Relaxed crystal structures

Ba2BiH2 (I4/mmm), relaxed in r2SCAN+rVV10:
{"group": "I4/mmm", "cell": {"a": 4.27, "c": 15.158}, "sites": [["Ba", "4e", 0, 0, 0.3518], ["Bi", "2a", 0, 0, 0], ["H", "4d", 0, 0.5, 0.25]]}

Ba4Bi2N (I4/mmm), relaxed in r2SCAN+rVV10:
{"group": "I4/mmm", "cell": {"a": 5.31, "c": 18.532}, "sites": [["Ba", "4c", 0, 0.5, 0], ["Ba", "4e", 0, 0, 0.1676], ["Bi", "4e", 0, 0, 0.3611], ["N", "2a", 0, 0, 0]]}

Ba3SrBi3 (R3c), relaxed in r2SCAN+rVV10:
{"group": "R3c", "cell": {"a": 14.88, "c": 8.985}, "sites": [["Sr", "6a", 0, 0, 0.144], ["Ba", "18b", 0.8831, 0.2642, 0.6143], ["Bi", "18b", 0.8378, 0.0395, 0.4133]]}

Ba4PbBi5 (Pmmm), relaxed in r2SCAN+rVV10:
{"group": "Pmmm", "cell": {"a": 10.188, "b": 7.711, "c": 4.899}, "sites": [["Pb", "1a", 0, 0, 0], ["Bi", "1h", 0.5, 0.5, 0.5], ["Bi", "2n", 0, 0.2946, 0.5], ["Bi", "2o", 0.5, 0.2072, 0], ["Ba", "2k", 0.2206, 0.5, 0], ["Ba", "2j", 0.2836, 0, 0.5]]}

Ba2TlBi2 (Immm), relaxed in r2SCAN:
{"group": "Immm", "cell": {"a": 10.143, "b": 7.68, "c": 5.129}, "sites": [["Ba", "4f", 0.2136, 0.5, 0], ["Tl", "2a", 0, 0, 0], ["Bi", "4h", 0, 0.2964, 0.5]]}

BaGaBi (P3m1), relaxed in r2SCAN:
{"group": "P3m1", "cell": {"a": 4.698, "c": 5.346}, "sites": [["Ba", "1a", 0, 0, 0], ["Ga", "1b", "1/3", "2/3", 0.6476], ["Bi", "1c", "2/3", "1/3", 0.4416]]}

BaHgBi (P3m1), relaxed in r2SCAN:
{"group": "P3m1", "cell": {"a": 5.031, "c": 4.969}, "sites": [["Ba", "1a", 0, 0, 0], ["Hg", "1b", "1/3", "2/3", 0.626], ["Bi", "1c", "2/3", "1/3", 0.4506]]}

Ba4PbBi5 (C2/m), relaxed in r2SCAN+rVV10:
{"group": "C2/m", "cell": {"a": 11.303, "b": 7.741, "c": 9.741, "beta": 115.52}, "sites": [["Pb", "2a", 0, 0, 0], ["Bi", "2c", 0, 0, 0.5], ["Bi", "8j", 0.0005, 0.2938, 0.2493], ["Ba", "4i", 0.72, 0, 0.11], ["Ba", "4i", 0.7184, 0, 0.6091]]}

Ba2BiH2 (I4/mmm), relaxed in PBEsol:
{"group": "I4/mmm", "cell": {"a": 4.218, "c": 15.08}, "sites": [["Ba", "4e", 0, 0, 0.3515], ["Bi", "2a", 0, 0, 0], ["H", "4d", 0, 0.5, 0.25]]}
